Relaxed structures from a DFT study of these cases:
- HfCl4 adsorbed on a full inhibitor layer of butylphosphonic acid (bound by BuPO3H2 + OH* → PC4H10O3* + H2O; 4.7 per nm²) on amorphous Ta2O5 with 4.7 OH per nm²
- the reaction [C4H9O3P]H* + HfCl4 → [C4H9O3P]HfCl3* + HCl at a full inhibitor layer of butylphosphonic acid (bound by BuPO3H2 + OH* → PC4H10O3* + H2O; 4.7 per nm²) on amorphous Ta2O5 with 4.7 OH per nm²
- HfCl4 adsorbed on a full inhibitor layer of butylphosphonic acid (bound by BuPO3H2 + OH* → PC4H10O3* + H2O; 4.7 per nm²), less one molecule per cell, on amorphous Ta2O5 with 4.7 OH per nm²
- the reaction [C4H9O3P]H* + HfCl4 → [C4H9O3P]HfCl3* + HCl at a full inhibitor layer of butylphosphonic acid (bound by BuPO3H2 + OH* → PC4H10O3* + H2O; 4.7 per nm²), less one molecule per cell, on amorphous Ta2O5 with 4.7 OH per nm²
- the reaction O-H* + HfCl4 → O-HfCl3* + HCl at a full inhibitor layer of butylphosphonic acid (bound by BuPO3H2 + OH* → PC4H10O3* + H2O; 4.7 per nm²), less one molecule per cell, on amorphous Ta2O5 with 4.7 OH per nm²

They can include metastable forms and reference structures, such as a clean host or a free molecule. Learned potentials proposed many of the starting structures, and made any amorphous part.

A slab (C24Cl4H66HfO78P6Ta24), relaxed in r2SCAN+rVV10 with the first 49 atoms held:
203
Lattice="11.1278 0 0 -0.443 11.4116 0 0 0 32.5" pbc="T T F"
H 3.724 9.519 6
H 2.882 7.387 6.176
O 2.842 9.295 6.318
O 2.924 6.495 6.567
H 0.595 9.244 6.573
H 1.854 0.684 7.546
O 0.745 9.534 7.479
H 6.773 5.905 7.679
O 9.882 7.999 7.74
O 7.698 6.181 7.752
O 4.599 10.291 7.785
O 2.536 0.328 8.125
O 4.84 5.154 8.054
Ta 2.679 9.712 8.248
Ta 3.183 6.081 8.387
O 7.596 0.341 8.471
O 9.711 10.951 8.577
H 5.228 4.593 8.747
O 1.61 5.16 8.701
O 10.525 2.332 8.774
O 10.202 5.142 8.752
Ta 9.133 6.652 8.841
O 3.209 7.957 8.753
Ta 5.841 0.005 9.033
O 1.934 2.64 8.963
Ta 10.502 9.309 9.037
O 4.866 1.625 9.154
Ta 9.224 1.087 9.33
Ta 0.371 3.85 9.551
O 7.918 2.576 9.663
O 1.227 9.525 9.707
Ta 3.028 1.444 9.814
O 8.508 8.423 9.819
O 3.427 10.754 9.916
O -0.254 7.551 10.129
O 3.652 5.793 10.381
O 8.093 5.995 10.474
O 5.946 4.169 10.618
O 5.814 10.594 10.649
Ta 7.89 4.029 10.814
O 9.86 3.814 10.904
O 9.649 0.663 11.041
O 5.704 8.032 10.97
O 10.435 9.963 11.014
O 1.763 1.004 11.234
O 3.557 2.826 11.165
O 1.224 3.877 11.188
Ta 7.494 7.897 11.373
O 2.809 8.551 11.393
Ta 0.793 8.45 11.539
Ta 4.303 4.599 11.567
Ta 4.34 9.557 11.596
Ta -0.248 11.379 12.258
O 1.321 6.803 12.449
O -0.069 1.991 12.553
O 8.031 3.656 12.624
O 10.104 7.98 12.583
O 7.615 9.346 12.594
Ta 1.986 2.619 12.692
O 3.75 11.019 12.69
O 0.897 9.892 12.805
O 5.412 5.33 12.947
O 7.756 6.702 12.938
Ta 10.037 3.502 13.036
O 2.88 4.606 12.978
O 10.468 5.348 13.186
O 4.854 8.735 13.277
O 9.513 11.133 13.506
O 1.648 0.8 13.716
O 3.59 2.212 13.651
O 0.866 3.696 13.904
Ta 1.412 5.677 13.934
Ta 9.672 6.984 14.073
Ta 3.483 0.375 14.317
Ta 6.649 5.731 14.296
Ta 8.223 10.021 14.315
O 2.921 6.825 14.611
O 9.36 3.118 14.728
O 0.188 6.985 14.902
Ta 4.085 8.214 14.895
O 8.514 5.593 15.042
O 8.674 8.37 15.018
O 3.182 9.845 14.996
O 5.809 7.111 15.142
O 5.183 0.921 15.154
O 6.652 10.541 15.168
O 6.56 4.138 15.353
O 9.233 10.833 15.938
O 7.626 1.901 16.04
O 1.402 5.013 16.015
Ta 8.249 3.776 16.207
O 2.836 0.702 16.266
Ta 6.454 0.519 16.446
O 10.121 4.344 16.837
O 4.412 8.137 16.938
H 2.928 5.556 17.013
P 0.391 4.854 17.165
O 1.949 7.935 17.28
O 7.467 5.386 17.439
H 5.983 7.848 17.45
P 8.9 10.586 17.401
O 4.399 10.976 17.366
P 3.391 0.048 17.54
H 1.909 9.434 17.502
H 1.229 2.768 17.636
H 0.828 6.956 17.59
H 8.283 8.573 17.631
O 7.441 10.962 17.692
O 3.433 5.942 17.765
P 3.296 7.511 17.823
O 9.116 9.08 17.765
O 0.2 6.221 17.889
O 6.845 7.784 17.945
H -0.095 11.402 17.886
O 1.993 10.319 17.989
O 6.172 1.569 18.185
O 8.182 3.091 18.188
C 1.121 3.66 18.267
C 10.534 0.002 18.439
H 10.233 1.048 18.536
H 2.131 3.999 18.513
P 7.288 6.388 18.535
H 3.94 1.984 18.823
H 9.549 7.054 18.844
C 3.298 1.114 18.966
H 2.268 1.467 19.031
P 7.137 2.374 19.062
H 10.46 3.025 19.299
H 3.91 9.06 19.442
C 0.354 3.33 19.546
C 8.743 6.704 19.484
C 3.606 8.011 19.495
O 6.197 6.006 19.568
H -0.276 9.803 19.63
H 8.615 0.66 19.721
H 9.031 5.699 19.812
C 10.253 10.703 19.795
O 6.277 3.326 19.908
H 4.47 7.447 19.852
H 0.841 2.458 19.978
H 1.569 8.428 20.086
H 4.247 11.348 20.119
C 3.676 0.333 20.232
H 9.284 10.348 20.159
C 8.024 1.393 20.254
H 2.57 10.88 20.329
H 2.084 6.779 20.388
C 2.412 7.819 20.431
H 8.257 8.615 20.359
H 1.139 0.565 20.479
H 1.191 5.067 20.503
H 10.586 5.057 20.478
C 0.326 4.416 20.619
H 8.713 2.113 20.709
C 8.491 7.6 20.695
C 0.205 0.159 20.865
H 6.293 11.217 20.94
H 10.686 1.017 21.064
Cl 3.592 4.567 21.056
Hf 5.922 4.867 21.166
H 7.607 7.261 21.232
C 7.198 0.713 21.344
H 10.452 8.261 21.297
H 4.335 1.984 21.41
C 3.603 1.18 21.493
H 2.632 1.682 21.545
H 6.384 1.362 21.675
C 9.654 7.618 21.68
H 10.082 6.616 21.757
C 2.805 8.175 21.861
C 0.318 3.834 22.025
H 3.825 7.834 22.034
H 2.837 9.262 21.962
H 0.777 10.042 22.016
Cl 8.178 4.397 22.084
H 10.637 3.112 22.153
H 1.26 3.324 22.235
C 0.044 10.838 22.164
H 8.452 11.131 22.179
C 8.08 0.354 22.535
H 10.274 10.378 22.574
H 4.345 11.256 22.723
C 3.839 0.38 22.763
H 0.182 4.61 22.78
Cl 5.771 6.614 22.816
H 0.871 7.865 22.814
H 0.878 0.111 22.918
H 8.554 1.27 22.91
H 1.951 6.471 22.87
C 1.911 7.562 22.926
H 2.611 11.055 22.92
H 8.638 9 23.015
C 9.198 8.064 23.063
H 6.431 10.139 23.325
H 6.867 3.547 23.51
H 8.531 7.317 23.496
H 3.857 1.025 23.643
Cl 5.591 3.238 23.589
H 10.037 8.208 23.746
C 6.905 11.063 23.668
H 2.241 7.855 23.925
H 6.571 0.29 24.092
H 7.595 10.799 24.472

A slab (C24Cl3H65HfO78P6Ta24), relaxed in r2SCAN+rVV10 with the first 49 atoms held:
201
Lattice="11.1278 0 0 -0.443 11.4116 0 0 0 32.5" pbc="T T F"
H 3.724 9.519 6
H 2.882 7.387 6.176
O 2.842 9.295 6.318
O 2.924 6.495 6.567
H 0.595 9.244 6.573
H 1.854 0.684 7.546
O 0.745 9.534 7.479
H 6.773 5.905 7.679
O 9.882 7.999 7.74
O 7.698 6.181 7.752
O 4.599 10.291 7.785
O 2.536 0.328 8.125
O 4.84 5.154 8.054
Ta 2.679 9.712 8.248
Ta 3.183 6.081 8.387
O 7.596 0.341 8.471
O 9.711 10.951 8.577
H 5.228 4.593 8.747
O 1.61 5.16 8.701
O 10.525 2.332 8.774
O 10.202 5.142 8.752
Ta 9.133 6.652 8.841
O 3.209 7.957 8.753
Ta 5.841 0.005 9.033
O 1.934 2.64 8.963
Ta 10.502 9.309 9.037
O 4.866 1.625 9.154
Ta 9.224 1.087 9.33
Ta 0.371 3.85 9.551
O 7.918 2.576 9.663
O 1.227 9.525 9.707
Ta 3.028 1.444 9.814
O 8.508 8.423 9.819
O 3.427 10.754 9.916
O -0.254 7.551 10.129
O 3.652 5.793 10.381
O 8.093 5.995 10.474
O 5.946 4.169 10.618
O 5.814 10.594 10.649
Ta 7.89 4.029 10.814
O 9.86 3.814 10.904
O 9.649 0.663 11.041
O 5.704 8.032 10.97
O 10.435 9.963 11.014
O 1.763 1.004 11.234
O 3.557 2.826 11.165
O 1.224 3.877 11.188
Ta 7.494 7.897 11.373
O 2.809 8.551 11.393
Ta 0.792 8.45 11.54
Ta 4.304 4.6 11.565
Ta 4.341 9.553 11.595
Ta -0.253 11.376 12.264
O 1.322 6.801 12.441
O -0.072 1.986 12.55
O 8.032 3.661 12.624
O 10.109 7.977 12.586
O 7.618 9.337 12.615
Ta 1.988 2.613 12.688
O 3.754 11.014 12.69
O 0.899 9.893 12.805
O 5.41 5.35 12.928
O 7.762 6.699 12.932
Ta 10.039 3.499 13.036
O 2.882 4.6 12.978
O 10.471 5.346 13.191
O 4.853 8.729 13.277
O 9.52 11.124 13.528
O 3.594 2.206 13.648
O 1.649 0.798 13.711
O 0.865 3.689 13.893
Ta 1.415 5.673 13.924
Ta 9.676 6.984 14.078
Ta 3.485 0.372 14.312
Ta 6.656 5.722 14.279
Ta 8.22 10.022 14.34
O 2.924 6.825 14.605
O 9.361 3.103 14.726
O 0.193 6.985 14.902
Ta 4.094 8.206 14.897
O 8.509 5.595 15.04
O 8.686 8.372 15.033
O 3.193 9.84 15.005
O 5.812 7.094 15.134
O 5.179 0.913 15.167
O 6.646 10.537 15.193
O 6.572 4.091 15.277
O 1.403 4.995 15.978
O 9.215 10.834 15.987
O 7.622 1.88 16.058
O 2.819 0.704 16.246
Ta 8.231 3.756 16.195
Ta 6.434 0.513 16.475
O 10.091 4.399 16.814
O 4.455 8.121 16.944
H 3.019 5.505 17.028
P 0.396 4.819 17.125
O 2.011 7.858 17.309
O 7.344 5.309 17.389
H 6.065 7.849 17.421
O 4.366 10.972 17.378
P 3.343 0.015 17.512
H 0.981 2.631 17.533
H 1.915 9.366 17.454
P 8.879 10.591 17.452
H 0.923 6.89 17.615
H 8.328 8.551 17.672
O 7.408 10.944 17.725
O 3.519 5.889 17.78
P 3.372 7.461 17.838
O 9.135 9.095 17.83
O 0.29 6.154 17.922
O 6.932 7.74 17.897
O 1.935 10.273 17.899
H 0.296 0.061 17.987
O 6.13 1.615 18.194
O 8.181 3.083 18.194
C 1.065 3.532 18.152
H 2.132 3.719 18.294
C 10.47 0.041 18.521
P 7.254 6.313 18.499
H 10.129 1.075 18.617
H 9.56 6.822 18.72
H 3.888 1.885 18.872
C 3.21 1.035 18.963
H 2.19 1.416 19.018
P 7.087 2.436 19.071
H 10.406 3.419 19.373
C 8.773 6.497 19.4
H 3.474 9.066 19.446
C 0.366 3.366 19.501
O 6.134 6.039 19.519
C 3.661 7.99 19.5
H 9.042 5.473 19.695
H -0.312 9.865 19.736
H 8.414 0.633 19.778
H 4.712 7.863 19.763
H 0.575 2.36 19.859
O 6.253 3.448 19.874
C 10.183 10.745 19.884
H 1.746 7.166 20.107
H 4.053 11.104 20.064
C 3.533 0.195 20.204
H 9.215 10.358 20.217
C 7.916 1.445 20.3
H 0.459 5.346 20.346
H 8.449 8.425 20.304
H 2.339 10.82 20.306
H 1.928 4.416 20.512
C 2.74 7.339 20.532
H 1.041 0.605 20.643
C 0.839 4.346 20.565
C 8.635 7.397 20.625
H 8.69 2.103 20.712
H 3.129 6.354 20.799
C 0.078 0.218 20.977
H 6.352 0.152 21.032
H 10.561 1.089 21.119
Hf 5.968 4.961 21.228
H 7.75 7.115 21.194
H 10.656 7.929 21.181
H 4.394 1.763 21.336
C 7.066 0.877 21.435
C 3.59 1.041 21.459
H 2.676 1.64 21.542
H 1.979 9.062 21.531
C 9.817 7.349 21.584
H 10.167 6.316 21.674
C 2.615 8.207 21.778
H 6.488 1.669 21.917
H 10.475 3.798 22.045
C 0.43 3.914 21.965
H 3.594 8.62 22.031
H 8.104 10.842 21.959
H 0.887 2.954 22.225
Cl 4.003 4.128 22.177
H 0.443 10.041 22.224
C -0.177 10.934 22.316
Cl 7.861 4.295 22.445
C 7.965 0.205 22.467
Cl 5.688 7.005 22.473
C 3.804 0.24 22.731
H 0.745 4.638 22.717
H 1.103 6.984 22.737
H 10.001 10.623 22.744
H 4.254 11.032 22.657
H 8.687 0.946 22.828
H 8.876 8.806 22.89
H 2.521 10.987 22.934
H 0.745 0.192 23.032
C 2.058 7.455 22.975
C 9.406 7.853 22.963
H 2.751 6.671 23.287
H 6.161 10.161 23.329
H 8.722 7.144 23.432
H 3.926 0.901 23.592
H 10.263 7.994 23.622
C 6.793 10.993 23.646
H 1.902 8.123 23.825
H 6.605 0.314 24.155
H 7.503 10.601 24.376

A slab (C20Cl4H57HfO76P5Ta24), relaxed in r2SCAN+rVV10 with the first 49 atoms held:
187
Lattice="11.1278 0 0 -0.443 11.4116 0 0 0 32.5" pbc="T T F"
H 3.724 9.519 6
H 2.882 7.387 6.176
O 2.842 9.295 6.318
O 2.924 6.495 6.567
H 0.595 9.244 6.573
H 1.854 0.684 7.546
O 0.745 9.534 7.479
H 6.773 5.905 7.679
O 9.882 7.999 7.74
O 7.698 6.181 7.752
O 4.599 10.291 7.785
O 2.536 0.328 8.125
O 4.84 5.154 8.054
Ta 2.679 9.712 8.248
Ta 3.183 6.081 8.387
O 7.596 0.341 8.471
O 9.711 10.951 8.577
H 5.228 4.593 8.747
O 1.61 5.16 8.701
O 10.525 2.332 8.774
O 10.202 5.142 8.752
Ta 9.133 6.652 8.841
O 3.209 7.957 8.753
Ta 5.841 0.005 9.033
O 1.934 2.64 8.963
Ta 10.502 9.309 9.037
O 4.866 1.625 9.154
Ta 9.224 1.087 9.33
Ta 0.371 3.85 9.551
O 7.918 2.576 9.663
O 1.227 9.525 9.707
Ta 3.028 1.444 9.814
O 8.508 8.423 9.819
O 3.427 10.754 9.916
O -0.254 7.551 10.129
O 3.652 5.793 10.381
O 8.093 5.995 10.474
O 5.946 4.169 10.618
O 5.814 10.594 10.649
Ta 7.89 4.029 10.814
O 9.86 3.814 10.904
O 9.649 0.663 11.041
O 5.704 8.032 10.97
O 10.435 9.963 11.014
O 1.763 1.004 11.234
O 3.557 2.826 11.165
O 1.224 3.877 11.188
Ta 7.494 7.897 11.373
O 2.809 8.551 11.393
Ta 0.8 8.454 11.538
Ta 4.319 4.61 11.578
Ta 4.327 9.56 11.587
Ta -0.267 11.357 12.3
O 1.34 6.819 12.431
O -0.068 1.976 12.536
O 7.62 9.407 12.547
O 8.05 3.779 12.62
O 10.152 7.987 12.605
O 3.678 11.017 12.644
Ta 1.994 2.595 12.683
O 0.961 9.915 12.768
Ta 10.126 3.576 12.934
O 2.898 4.644 12.971
O 5.455 5.324 12.954
O 7.775 6.795 12.995
O 10.512 5.408 13.268
O 4.835 8.749 13.265
O 1.639 0.795 13.741
O 3.54 2.246 13.682
O 9.707 10.993 13.724
O 0.866 3.703 13.86
Ta 1.478 5.699 13.918
H 8.433 1.38 14.048
O 7.796 0.64 14.062
Ta 9.723 7.103 14.163
Ta 8.06 10.104 14.233
Ta 3.474 0.345 14.29
Ta 6.679 5.746 14.33
O 9.299 2.934 14.504
O 2.947 6.977 14.567
O 5.274 0.914 14.766
Ta 4.171 8.27 14.944
O 0.254 7.034 14.978
O 3.23 9.917 15.048
O 8.565 5.692 15.107
O 8.856 8.594 15.054
O 5.773 7.065 15.248
O 6.405 10.028 15.207
O 6.731 4.221 15.399
Ta 6.686 0.525 15.847
O 1.711 4.993 15.862
Ta 8.549 3.724 16.109
H -0.078 11.344 16.11
O 3.167 0.815 16.322
O 7.345 2.161 16.424
O 10.397 4.59 16.405
O 8.267 11.277 16.374
O 9.783 2.182 16.93
P 0.654 4.882 16.958
O 4.164 8.343 17.05
H 0.481 6.984 17.093
H 6.84 8.137 17.079
C -0.331 11.317 17.176
O 5.426 0.104 17.304
P 9.653 0.708 17.299
H 0.613 9.411 17.324
H 9.988 9.311 17.372
P 3.907 0.338 17.573
H 1.096 2.72 17.634
H 0.845 0.535 17.688
O 0.609 6.262 17.734
H 3.242 9.607 17.663
C -0.282 9.888 17.739
O 8.159 4.375 17.94
O 4.664 6.047 17.987
C 6.616 7.975 18.137
O 2.867 10.409 18.101
C 1.135 3.677 18.163
P 4.872 7.601 18.208
H 2.177 3.871 18.421
H 7.186 7.094 18.444
H 7.812 9.718 18.505
H 3.965 2.475 18.556
H 5.696 4.698 18.571
O 9.123 0.576 18.747
H 3.996 5.715 18.661
C 3.788 1.464 18.931
C 6.984 9.202 18.989
H 6.157 9.92 19.002
H 8.624 1.405 19.132
H 10.339 3.505 19.102
O 5.996 3.948 19.119
H 2.76 1.416 19.3
P 7.565 3.888 19.3
C -0.218 9.848 19.262
C 0.246 3.675 19.407
H 10.387 7.741 19.437
O 4.238 7.989 19.537
H 0.979 8.057 19.5
H 0.598 10.495 19.6
H 5.801 1.344 19.691
O 7.947 2.513 19.714
H 9.992 10.264 19.681
C 0.002 8.45 19.812
H 0.295 4.66 19.882
C 4.793 1.109 20.037
H 0.58 1.621 19.961
H 4.758 0.034 20.232
H 7.651 6.068 20.238
Cl 3.078 5.343 20.344
C 0.647 2.614 20.424
H 9.155 5.184 20.422
H 8.343 8.338 20.407
C 7.366 8.835 20.418
C 8.067 5.095 20.515
H 1.693 2.769 20.706
H 6.655 8.101 20.807
H -0.038 8.443 20.9
H 8.086 10.801 20.993
H 4.506 2.939 21.121
C 4.507 1.864 21.329
H 9.857 2.457 21.414
Hf 3.277 7.576 21.374
C 7.396 10.034 21.351
H 6.405 10.489 21.419
Cl 2.711 9.852 21.539
H 3.501 1.611 21.682
C 10.9 2.65 21.669
C 7.685 4.742 21.952
H 6.542 1.72 22.054
H 6.594 4.741 22.058
H 10.961 3.629 22.154
H 8.025 3.729 22.181
C 5.525 1.541 22.413
H 0.089 1.9 22.396
H 7.699 9.745 22.358
H 5.454 0.493 22.714
H 7.966 6.738 22.708
Cl 1.481 6.894 22.74
H 9.391 5.723 22.81
Cl 5.067 7.323 22.809
C 8.304 5.722 22.944
H 5.365 2.154 23.302
C 7.958 5.38 24.385
H 6.878 5.405 24.546
H 8.31 4.377 24.641
H 8.418 6.082 25.081

A slab (C20Cl4H57HfO76P5Ta24), relaxed in r2SCAN+rVV10 with the first 49 atoms held:
187
Lattice="11.1278 0 0 -0.443 11.4116 0 0 0 32.5" pbc="T T F"
H 3.724 9.519 6
H 2.882 7.387 6.176
O 2.842 9.295 6.318
O 2.924 6.495 6.567
H 0.595 9.244 6.573
H 1.854 0.684 7.546
O 0.745 9.534 7.479
H 6.773 5.905 7.679
O 9.882 7.999 7.74
O 7.698 6.181 7.752
O 4.599 10.291 7.785
O 2.536 0.328 8.125
O 4.84 5.154 8.054
Ta 2.679 9.712 8.248
Ta 3.183 6.081 8.387
O 7.596 0.341 8.471
O 9.711 10.951 8.577
H 5.228 4.593 8.747
O 1.61 5.16 8.701
O 10.525 2.332 8.774
O 10.202 5.142 8.752
Ta 9.133 6.652 8.841
O 3.209 7.957 8.753
Ta 5.841 0.005 9.033
O 1.934 2.64 8.963
Ta 10.502 9.309 9.037
O 4.866 1.625 9.154
Ta 9.224 1.087 9.33
Ta 0.371 3.85 9.551
O 7.918 2.576 9.663
O 1.227 9.525 9.707
Ta 3.028 1.444 9.814
O 8.508 8.423 9.819
O 3.427 10.754 9.916
O -0.254 7.551 10.129
O 3.652 5.793 10.381
O 8.093 5.995 10.474
O 5.946 4.169 10.618
O 5.814 10.594 10.649
Ta 7.89 4.029 10.814
O 9.86 3.814 10.904
O 9.649 0.663 11.041
O 5.704 8.032 10.97
O 10.435 9.963 11.014
O 1.763 1.004 11.234
O 3.557 2.826 11.165
O 1.224 3.877 11.188
Ta 7.494 7.897 11.373
O 2.809 8.551 11.393
Ta 0.801 8.453 11.534
Ta 4.32 4.612 11.58
Ta 4.326 9.564 11.582
Ta -0.268 11.354 12.302
O 1.326 6.806 12.409
O -0.072 1.974 12.54
O 7.617 9.406 12.549
O 8.053 3.753 12.617
O 10.14 7.986 12.592
O 3.672 11.019 12.644
Ta 1.993 2.593 12.682
O 0.955 9.908 12.774
Ta 10.122 3.575 12.935
O 2.896 4.637 12.968
O 5.454 5.327 12.966
O 7.775 6.791 12.995
O 10.505 5.406 13.27
O 4.843 8.758 13.253
O 1.636 0.79 13.743
O 3.534 2.243 13.686
O 9.701 10.998 13.722
O 0.864 3.701 13.858
Ta 1.469 5.695 13.905
H 8.423 1.386 14.037
O 7.785 0.649 14.051
Ta 9.721 7.111 14.156
Ta 8.054 10.109 14.234
Ta 3.47 0.339 14.292
Ta 6.675 5.767 14.341
O 9.304 2.964 14.53
O 2.953 6.963 14.51
O 5.263 0.922 14.768
Ta 4.166 8.252 14.92
O 0.258 7.051 14.957
O 8.86 8.603 15.048
O 8.569 5.696 15.109
O 3.248 9.914 15.05
O 5.795 7.112 15.249
O 6.402 10.045 15.208
O 6.722 4.255 15.428
Ta 6.681 0.538 15.84
O 1.676 5.016 15.853
Ta 8.546 3.748 16.122
H -0.086 11.372 16.141
O 3.162 0.798 16.338
O 7.342 2.178 16.405
O 8.269 11.3 16.357
O 10.38 4.621 16.486
O 9.765 2.206 16.974
P 0.655 4.94 16.983
O 3.991 8.202 17.012
H 0.482 7.049 17.073
C -0.344 11.348 17.206
O 5.43 0.119 17.312
P 9.632 0.723 17.306
H 0.557 9.412 17.334
H 9.933 9.368 17.455
P 3.901 0.293 17.577
O 4.424 5.834 17.581
H 3.216 9.538 17.589
H 0.825 0.574 17.717
H 1.239 2.819 17.697
O 0.621 6.338 17.724
H 6.747 7.729 17.802
C -0.305 9.923 17.777
O 8.101 4.376 17.969
H 5.017 5.188 18.035
O 2.888 10.34 18.066
C 1.193 3.783 18.215
P 4.456 7.283 18.155
H 2.212 4.062 18.499
O 9.061 0.558 18.742
H 3.928 2.373 18.707
C 6.101 7.704 18.687
H 5.978 9.862 18.86
C 3.739 1.338 19
H 8.525 1.357 19.099
H 10.367 3.597 19.083
O 5.953 4.246 19.108
H 2.696 1.272 19.324
P 7.509 3.9 19.315
H 6.429 6.861 19.304
O 3.501 7.456 19.337
C -0.185 9.901 19.297
C 0.268 3.724 19.432
H 8.29 9.335 19.403
H 10.108 7.903 19.496
C 6.177 8.999 19.502
O 7.708 2.465 19.645
H 0.73 7.961 19.569
H 0.741 10.409 19.585
H 10.124 10.475 19.735
H 5.709 1.178 19.865
H 0.548 1.635 19.857
H 5.367 4.239 19.9
C -0.177 8.494 19.866
H 0.32 4.679 19.966
C 4.692 0.866 20.114
C 7.536 9.154 20.172
H 4.246 11.185 20.154
H 7.928 6.003 20.349
H 5.4 9 20.272
C 0.606 2.591 20.393
H 9.214 4.846 20.605
C 8.126 4.961 20.611
H 1.637 2.708 20.737
H 7.804 8.211 20.662
Cl 3.56 4.792 20.782
H 7.219 11.214 20.772
H -0.221 8.505 20.954
C 7.551 10.269 21.204
H 9.765 2.375 21.275
Hf 3.128 7.178 21.322
C 4.308 1.391 21.492
H 4.274 2.481 21.48
C 10.796 2.546 21.591
Cl 2.62 9.474 21.577
H 8.554 10.421 21.608
H 3.294 1.053 21.734
C 7.572 4.619 21.995
H 6.481 4.734 22.011
H 6.885 10.029 22.036
H 10.837 3.485 22.15
H 7.783 3.569 22.218
H 6.293 1.26 22.35
H -0.055 1.742 22.276
Cl 1.191 6.436 22.431
C 5.276 0.925 22.569
Cl 5.062 7.263 22.626
H 4.846 11.247 22.637
H 7.962 6.555 22.841
H 9.274 5.41 23.039
C 8.183 5.508 23.073
H 4.994 1.318 23.547
C 7.669 5.163 24.462
H 6.584 5.273 24.514
H 7.914 4.131 24.723
H 8.108 5.813 25.219

A slab (C20H57O76P5Ta24), relaxed in r2SCAN+rVV10 with the first 49 atoms held:
182
Lattice="11.1278 0 0 -0.443 11.4116 0 0 0 32.5" pbc="T T F"
H 3.724 9.519 6
H 2.882 7.387 6.176
O 2.842 9.295 6.318
O 2.924 6.495 6.567
H 0.595 9.244 6.573
H 1.854 0.684 7.546
O 0.745 9.534 7.479
H 6.773 5.905 7.679
O 9.882 7.999 7.74
O 7.698 6.181 7.752
O 4.599 10.291 7.785
O 2.536 0.328 8.125
O 4.84 5.154 8.054
Ta 2.679 9.712 8.248
Ta 3.183 6.081 8.387
O 7.596 0.341 8.471
O 9.711 10.951 8.577
H 5.228 4.593 8.747
O 1.61 5.16 8.701
O 10.525 2.332 8.774
O 10.202 5.142 8.752
Ta 9.133 6.652 8.841
O 3.209 7.957 8.753
Ta 5.841 0.005 9.033
O 1.934 2.64 8.963
Ta 10.502 9.309 9.037
O 4.866 1.625 9.154
Ta 9.224 1.087 9.33
Ta 0.371 3.85 9.551
O 7.918 2.576 9.663
O 1.227 9.525 9.707
Ta 3.028 1.444 9.814
O 8.508 8.423 9.819
O 3.427 10.754 9.916
O -0.254 7.551 10.129
O 3.652 5.793 10.381
O 8.093 5.995 10.474
O 5.946 4.169 10.618
O 5.814 10.594 10.649
Ta 7.89 4.029 10.814
O 9.86 3.814 10.904
O 9.649 0.663 11.041
O 5.704 8.032 10.97
O 10.435 9.963 11.014
O 1.763 1.004 11.234
O 3.557 2.826 11.165
O 1.224 3.877 11.188
Ta 7.494 7.897 11.373
O 2.809 8.551 11.393
Ta 0.804 8.454 11.522
Ta 4.319 4.614 11.582
Ta 4.33 9.565 11.593
Ta -0.25 11.352 12.3
O 1.288 6.789 12.375
O 10.064 7.986 12.534
O 7.559 9.453 12.508
O 11.032 1.971 12.573
O 8.056 3.696 12.615
O 3.679 11.059 12.616
Ta 2 2.593 12.691
O 0.948 9.893 12.779
Ta 10.101 3.569 12.963
O 2.887 4.64 12.963
O 5.439 5.345 12.972
O 7.75 6.809 12.988
O 10.482 5.403 13.292
O 4.837 8.829 13.278
O 1.657 0.8 13.722
O 3.558 2.263 13.693
O 9.729 10.968 13.723
O 0.868 3.703 13.858
Ta 1.453 5.695 13.885
Ta 9.703 7.134 14.122
Ta 8.057 10.107 14.177
Ta 3.513 0.357 14.281
H 8.636 1.447 14.337
O 8.018 0.69 14.371
Ta 6.622 5.853 14.358
O 2.93 6.932 14.469
O 9.312 3.074 14.63
O 5.313 0.829 14.817
O 0.254 7.137 14.879
Ta 4.077 8.265 14.93
O 8.874 8.644 15.027
O 3.162 9.919 15.008
O 8.526 5.759 15.101
O 5.791 7.258 15.195
O 6.547 10.119 15.328
O 6.644 4.404 15.517
O 1.534 5.091 15.862
Ta 6.722 0.587 15.998
Ta 8.469 3.874 16.184
H 0.044 0.15 16.292
O 3.131 0.781 16.323
O 7.257 2.316 16.374
O 10.266 4.784 16.629
H 0.448 7.293 16.767
P 0.545 5.209 17.019
O 3.896 8.219 16.953
O 8.422 0.094 17.138
O 9.6 2.398 17.198
O 4.532 5.87 17.235
C 11.088 0.146 17.386
O 5.382 0.218 17.421
H 0.512 9.67 17.436
O 0.507 6.696 17.539
H 6.479 8.308 17.527
P 3.84 0.313 17.588
H 3.214 9.533 17.642
H 0.766 0.792 17.747
P 9.545 0.969 17.74
H 4.948 5.156 17.748
H 9.906 9.542 17.689
C -0.337 10.135 17.948
H 1.268 3.242 18.014
O 7.927 4.517 18.034
P 4.424 7.219 18.07
O 2.881 10.355 18.107
C 1.134 4.259 18.399
C 6.088 7.822 18.427
H 3.684 2.453 18.538
H 6.736 6.961 18.609
H 2.116 4.664 18.668
C 3.543 1.442 18.935
O 5.753 4.277 19.146
H 7.868 9.845 19.097
H 2.492 1.352 19.224
H 10.308 3.974 19.241
O 9.408 1.025 19.293
O 3.558 7.135 19.256
P 7.341 4.091 19.386
H 5.401 9.612 19.409
H 1.112 8.279 19.547
C -0.095 10.091 19.455
H 8.693 1.684 19.581
C 0.174 4.27 19.588
C 6.079 8.778 19.623
H 10.508 8.007 19.718
H 0.754 10.744 19.691
H 5.507 1.333 19.816
H 5.224 3.849 19.833
O 7.607 2.711 19.875
H 0.098 5.292 19.976
C 0.195 8.69 19.973
C 7.452 9.336 19.971
H 10.169 10.511 19.971
C 4.471 1.165 20.121
H 7.621 6.311 20.195
H 8.139 8.513 20.206
H 0.678 2.309 20.293
H 4.398 0.109 20.402
H 5.649 8.262 20.488
C 7.816 5.316 20.6
C 0.616 3.326 20.697
H 8.9 5.229 20.717
H 6.782 11.178 20.888
H 1.624 3.603 21.024
H 4.13 3.086 21.078
H 0.303 8.695 21.061
C 7.384 10.303 21.146
C 4.158 2.017 21.345
H 8.373 10.662 21.434
H 9.79 3.011 21.577
H 3.143 1.8 21.694
H 6.031 5.184 21.815
C 10.79 3.33 21.884
C 7.119 5.141 21.948
H 6.925 9.828 22.018
H 6.181 1.987 22.111
H 10.712 4.33 22.319
H 7.349 4.152 22.357
C 5.166 1.79 22.462
H 7.318 7.204 22.513
H 0 2.652 22.67
H 5.131 0.753 22.803
C 7.536 6.22 22.942
H 8.622 6.179 23.077
H 4.968 2.434 23.321
H 5.753 6.146 24.171
C 6.837 6.072 24.285
H 7.058 5.101 24.736
H 7.151 6.846 24.987
